Relaxed structures from a DFT study of CH3CHCHC adsorbed on Ir(111)

They can include metastable forms and reference structures, such as a clean host or a free molecule. Learned potentials proposed many of the starting structures, and made any amorphous part.

A slab (C4H5Ir96), relaxed in rev-vdW-DF2 with the first 64 atoms held:
105
Lattice="10.9144 0 0 -5.4572 9.4522 0 0 0 30" pbc="T T F"
Ir 1.364 0.788 6
Ir 4.093 0.788 6
Ir 6.822 0.788 6
Ir 9.55 0.788 6
Ir 0 3.151 6
Ir 2.729 3.151 6
Ir 5.457 3.151 6
Ir 8.186 3.151 6
Ir -1.364 5.514 6
Ir 1.364 5.514 6
Ir 4.093 5.514 6
Ir 6.822 5.514 6
Ir -2.729 7.877 6
Ir 0 7.877 6
Ir 2.729 7.877 6
Ir 5.457 7.877 6
Ir 0 0 8.228
Ir 2.729 0 8.228
Ir 5.457 0 8.228
Ir 8.186 0 8.228
Ir -1.364 2.363 8.228
Ir 1.364 2.363 8.228
Ir 4.093 2.363 8.228
Ir 6.822 2.363 8.228
Ir -2.729 4.726 8.228
Ir 0 4.726 8.228
Ir 2.729 4.726 8.228
Ir 5.457 4.726 8.228
Ir -4.093 7.089 8.228
Ir -1.364 7.089 8.228
Ir 1.364 7.089 8.228
Ir 4.093 7.089 8.228
Ir 0 1.575 10.456
Ir 2.729 1.575 10.456
Ir 5.457 1.575 10.456
Ir 8.186 1.575 10.456
Ir -1.364 3.938 10.456
Ir 1.364 3.938 10.456
Ir 4.093 3.938 10.456
Ir 6.822 3.938 10.456
Ir -2.729 6.301 10.456
Ir 0 6.301 10.456
Ir 2.729 6.301 10.456
Ir 5.457 6.301 10.456
Ir -4.093 8.665 10.456
Ir -1.364 8.665 10.456
Ir 1.364 8.665 10.456
Ir 4.093 8.665 10.456
Ir 1.364 0.788 12.684
Ir 4.093 0.788 12.684
Ir 6.822 0.788 12.684
Ir 9.55 0.788 12.684
Ir 0 3.151 12.684
Ir 2.729 3.151 12.684
Ir 5.457 3.151 12.684
Ir 8.186 3.151 12.684
Ir -1.364 5.514 12.684
Ir 1.364 5.514 12.684
Ir 4.093 5.514 12.684
Ir 6.822 5.514 12.684
Ir -2.729 7.877 12.684
Ir 0 7.877 12.684
Ir 2.729 7.877 12.684
Ir 5.457 7.877 12.684
Ir 2.734 0.008 14.882
Ir 5.464 0.003 14.902
Ir -1.353 2.345 14.91
Ir 1.362 2.342 14.913
Ir 4.097 2.371 14.898
Ir 6.83 2.37 14.902
Ir -2.728 4.726 14.906
Ir 0.002 4.715 14.897
Ir 2.731 4.725 14.902
Ir 5.461 4.746 14.911
Ir -1.363 7.088 14.895
Ir 1.37 7.087 14.896
Ir 4.108 7.085 14.917
Ir 6.812 7.087 14.911
Ir -5.45 9.447 14.88
Ir 2.74 9.448 14.912
Ir 2.785 1.596 17.079
Ir 5.472 1.577 17.081
Ir 8.156 1.597 17.079
Ir -1.344 3.92 17.088
Ir 1.362 3.915 17.085
Ir 4.105 3.941 17.079
Ir 6.828 3.949 17.087
Ir -2.698 6.284 17.084
Ir 0.007 6.287 17.078
Ir 2.703 6.273 17.074
Ir -3.971 8.624 17.108
Ir 4.036 8.636 17.117
Ir -1.337 8.662 17.084
Ir 1.356 8.655 17.076
Ir 0.01 1.583 17.221
Ir 5.457 6.3 17.253
C -5.341 9.357 18.349
C 4.802 8.468 19.169
C 5.251 7.036 19.301
H 6.293 6.978 19.655
H 3.288 6.219 19.782
H 4.089 8.865 19.903
H 4.647 5.139 20.172
C 4.327 6.19 20.155
H 4.323 6.566 21.195

A slab (C4H5Ir96), relaxed in rev-vdW-DF2 with the first 64 atoms held:
105
Lattice="10.9144 0 0 -5.4572 9.4522 0 0 0 30" pbc="T T F"
Ir 1.364 0.788 6
Ir 4.093 0.788 6
Ir 6.822 0.788 6
Ir 9.55 0.788 6
Ir 0 3.151 6
Ir 2.729 3.151 6
Ir 5.457 3.151 6
Ir 8.186 3.151 6
Ir -1.364 5.514 6
Ir 1.364 5.514 6
Ir 4.093 5.514 6
Ir 6.822 5.514 6
Ir -2.729 7.877 6
Ir 0 7.877 6
Ir 2.729 7.877 6
Ir 5.457 7.877 6
Ir 0 0 8.228
Ir 2.729 0 8.228
Ir 5.457 0 8.228
Ir 8.186 0 8.228
Ir -1.364 2.363 8.228
Ir 1.364 2.363 8.228
Ir 4.093 2.363 8.228
Ir 6.822 2.363 8.228
Ir -2.729 4.726 8.228
Ir 0 4.726 8.228
Ir 2.729 4.726 8.228
Ir 5.457 4.726 8.228
Ir -4.093 7.089 8.228
Ir -1.364 7.089 8.228
Ir 1.364 7.089 8.228
Ir 4.093 7.089 8.228
Ir 0 1.575 10.456
Ir 2.729 1.575 10.456
Ir 5.457 1.575 10.456
Ir 8.186 1.575 10.456
Ir -1.364 3.938 10.456
Ir 1.364 3.938 10.456
Ir 4.093 3.938 10.456
Ir 6.822 3.938 10.456
Ir -2.729 6.301 10.456
Ir 0 6.301 10.456
Ir 2.729 6.301 10.456
Ir 5.457 6.301 10.456
Ir -4.093 8.665 10.456
Ir -1.364 8.665 10.456
Ir 1.364 8.665 10.456
Ir 4.093 8.665 10.456
Ir 1.364 0.788 12.684
Ir 4.093 0.788 12.684
Ir 6.822 0.788 12.684
Ir 9.55 0.788 12.684
Ir 0 3.151 12.684
Ir 2.729 3.151 12.684
Ir 5.457 3.151 12.684
Ir 8.186 3.151 12.684
Ir -1.364 5.514 12.684
Ir 1.364 5.514 12.684
Ir 4.093 5.514 12.684
Ir 6.822 5.514 12.684
Ir -2.729 7.877 12.684
Ir 0 7.877 12.684
Ir 2.729 7.877 12.684
Ir 5.457 7.877 12.684
Ir 0.002 -0.001 14.895
Ir 2.74 0.003 14.897
Ir 5.474 0.012 14.914
Ir -1.368 2.375 14.915
Ir 1.365 2.362 14.906
Ir 4.115 2.362 14.91
Ir 6.829 2.36 14.881
Ir -2.719 4.716 14.919
Ir -0.013 4.714 14.91
Ir 2.727 4.715 14.901
Ir 5.465 4.72 14.91
Ir -4.088 7.085 14.895
Ir -1.361 7.087 14.903
Ir 1.359 7.082 14.898
Ir 4.092 7.082 14.901
Ir 2.724 9.444 14.882
Ir 8.28 1.491 17.11
Ir 0.033 1.555 17.082
Ir 2.756 1.566 17.088
Ir 1.357 3.928 17.086
Ir 4.059 3.953 17.079
Ir 6.817 4.002 17.115
Ir -2.716 6.339 17.074
Ir 0 6.288 17.082
Ir 2.734 6.287 17.081
Ir 5.462 6.313 17.075
Ir 1.374 8.603 17.08
Ir 4.108 8.642 17.084
Ir -4.076 8.664 17.078
Ir -1.346 8.677 17.086
Ir 5.457 1.563 17.222
Ir -1.361 3.931 17.259
C 6.964 2.313 18.351
C 7.335 3.439 19.162
C -2.112 3.787 19.293
H -2.038 4.818 19.676
H 9.56 1.807 19.836
H 6.63 3.841 19.902
C -1.303 2.85 20.183
H -0.246 3.153 20.217
H 9.21 2.888 21.213

A slab (C4H5Ir96), relaxed in rev-vdW-DF2 with the first 64 atoms held:
105
Lattice="10.9144 0 0 -5.4572 9.4522 0 0 0 30" pbc="T T F"
Ir 1.364 0.788 6
Ir 4.093 0.788 6
Ir 6.822 0.788 6
Ir 9.55 0.788 6
Ir 0 3.151 6
Ir 2.729 3.151 6
Ir 5.457 3.151 6
Ir 8.186 3.151 6
Ir -1.364 5.514 6
Ir 1.364 5.514 6
Ir 4.093 5.514 6
Ir 6.822 5.514 6
Ir -2.729 7.877 6
Ir 0 7.877 6
Ir 2.729 7.877 6
Ir 5.457 7.877 6
Ir 0 0 8.228
Ir 2.729 0 8.228
Ir 5.457 0 8.228
Ir 8.186 0 8.228
Ir -1.364 2.363 8.228
Ir 1.364 2.363 8.228
Ir 4.093 2.363 8.228
Ir 6.822 2.363 8.228
Ir -2.729 4.726 8.228
Ir 0 4.726 8.228
Ir 2.729 4.726 8.228
Ir 5.457 4.726 8.228
Ir -4.093 7.089 8.228
Ir -1.364 7.089 8.228
Ir 1.364 7.089 8.228
Ir 4.093 7.089 8.228
Ir 0 1.575 10.456
Ir 2.729 1.575 10.456
Ir 5.457 1.575 10.456
Ir 8.186 1.575 10.456
Ir -1.364 3.938 10.456
Ir 1.364 3.938 10.456
Ir 4.093 3.938 10.456
Ir 6.822 3.938 10.456
Ir -2.729 6.301 10.456
Ir 0 6.301 10.456
Ir 2.729 6.301 10.456
Ir 5.457 6.301 10.456
Ir -4.093 8.665 10.456
Ir -1.364 8.665 10.456
Ir 1.364 8.665 10.456
Ir 4.093 8.665 10.456
Ir 1.364 0.788 12.684
Ir 4.093 0.788 12.684
Ir 6.822 0.788 12.684
Ir 9.55 0.788 12.684
Ir 0 3.151 12.684
Ir 2.729 3.151 12.684
Ir 5.457 3.151 12.684
Ir 8.186 3.151 12.684
Ir -1.364 5.514 12.684
Ir 1.364 5.514 12.684
Ir 4.093 5.514 12.684
Ir 6.822 5.514 12.684
Ir -2.729 7.877 12.684
Ir 0 7.877 12.684
Ir 2.729 7.877 12.684
Ir 5.457 7.877 12.684
Ir 0.014 0.005 14.894
Ir 2.74 0.02 14.919
Ir -1.356 2.367 14.908
Ir 1.393 2.36 14.913
Ir 4.105 2.355 14.905
Ir 6.826 2.363 14.901
Ir -0.002 4.721 14.906
Ir 2.733 4.718 14.901
Ir 5.464 4.713 14.914
Ir 8.173 4.717 14.905
Ir -4.087 7.089 14.906
Ir -1.371 7.092 14.901
Ir 1.363 7.085 14.898
Ir 4.099 7.082 14.897
Ir -0.003 9.443 14.872
Ir 2.732 9.451 14.898
Ir 5.537 1.516 17.124
Ir 8.257 1.545 17.084
Ir 0.021 1.572 17.084
Ir -1.383 3.942 17.086
Ir 1.338 3.961 17.069
Ir 4.027 3.996 17.141
Ir -2.732 6.29 17.081
Ir -0.005 6.308 17.08
Ir 2.728 6.318 17.073
Ir 5.467 6.352 17.089
Ir -4.076 8.675 17.084
Ir -1.343 8.667 17.073
Ir 1.366 8.659 17.075
Ir 4.11 8.66 17.077
Ir 6.837 3.94 17.243
Ir 2.738 1.595 17.253
C 5.452 3.034 18.401
C 4.277 3.256 19.187
C 3.268 2.144 19.302
H 3.745 1.211 19.645
H 1.575 3.424 19.798
H 4.241 4.074 19.919
H 1.323 1.701 20.169
C 2.071 2.506 20.161
H 2.396 2.687 21.202

A slab (C4H5Ir96), relaxed in rev-vdW-DF2 with the first 64 atoms held:
105
Lattice="10.9144 0 0 -5.4572 9.4522 0 0 0 30" pbc="T T F"
Ir 1.364 0.788 6
Ir 4.093 0.788 6
Ir 6.822 0.788 6
Ir 9.55 0.788 6
Ir 0 3.151 6
Ir 2.729 3.151 6
Ir 5.457 3.151 6
Ir 8.186 3.151 6
Ir -1.364 5.514 6
Ir 1.364 5.514 6
Ir 4.093 5.514 6
Ir 6.822 5.514 6
Ir -2.729 7.877 6
Ir 0 7.877 6
Ir 2.729 7.877 6
Ir 5.457 7.877 6
Ir 0 0 8.228
Ir 2.729 0 8.228
Ir 5.457 0 8.228
Ir 8.186 0 8.228
Ir -1.364 2.363 8.228
Ir 1.364 2.363 8.228
Ir 4.093 2.363 8.228
Ir 6.822 2.363 8.228
Ir -2.729 4.726 8.228
Ir 0 4.726 8.228
Ir 2.729 4.726 8.228
Ir 5.457 4.726 8.228
Ir -4.093 7.089 8.228
Ir -1.364 7.089 8.228
Ir 1.364 7.089 8.228
Ir 4.093 7.089 8.228
Ir 0 1.575 10.456
Ir 2.729 1.575 10.456
Ir 5.457 1.575 10.456
Ir 8.186 1.575 10.456
Ir -1.364 3.938 10.456
Ir 1.364 3.938 10.456
Ir 4.093 3.938 10.456
Ir 6.822 3.938 10.456
Ir -2.729 6.301 10.456
Ir 0 6.301 10.456
Ir 2.729 6.301 10.456
Ir 5.457 6.301 10.456
Ir -4.093 8.665 10.456
Ir -1.364 8.665 10.456
Ir 1.364 8.665 10.456
Ir 4.093 8.665 10.456
Ir 1.364 0.788 12.684
Ir 4.093 0.788 12.684
Ir 6.822 0.788 12.684
Ir 9.55 0.788 12.684
Ir 0 3.151 12.684
Ir 2.729 3.151 12.684
Ir 5.457 3.151 12.684
Ir 8.186 3.151 12.684
Ir -1.364 5.514 12.684
Ir 1.364 5.514 12.684
Ir 4.093 5.514 12.684
Ir 6.822 5.514 12.684
Ir -2.729 7.877 12.684
Ir 0 7.877 12.684
Ir 2.729 7.877 12.684
Ir 5.457 7.877 12.684
Ir 5.474 0.004 14.91
Ir 8.185 0.004 14.901
Ir 1.367 2.358 14.907
Ir 4.105 2.366 14.901
Ir 6.824 2.362 14.886
Ir 9.545 2.361 14.9
Ir 0.001 4.723 14.897
Ir 2.732 4.724 14.899
Ir 5.459 4.714 14.899
Ir 8.19 4.708 14.908
Ir -4.088 7.082 14.897
Ir -1.364 7.087 14.902
Ir 1.368 7.089 14.896
Ir 4.098 7.088 14.908
Ir -5.453 9.449 14.897
Ir -2.721 9.45 14.897
Ir 0.012 1.564 17.087
Ir 2.746 1.56 17.083
Ir -1.316 3.948 17.08
Ir 1.375 3.931 17.084
Ir 4.066 3.954 17.079
Ir -2.72 6.293 17.085
Ir 0.01 6.295 17.082
Ir 2.739 6.295 17.084
Ir 5.478 6.292 17.083
Ir 1.38 8.617 17.081
Ir -4.078 8.655 17.081
Ir -1.354 8.659 17.085
Ir 4.108 8.658 17.087
Ir 5.427 1.548 17.161
Ir 8.249 1.538 17.166
Ir 6.829 3.974 17.162
C 6.851 2.361 18.389
C 6.821 2.266 19.83
H 6.918 1.255 20.246
H 6.583 4.321 20.2
C 6.681 3.328 20.654
C 6.647 3.246 22.138
H 6.75 2.214 22.497
H 5.703 3.662 22.528
H 7.453 3.855 22.579
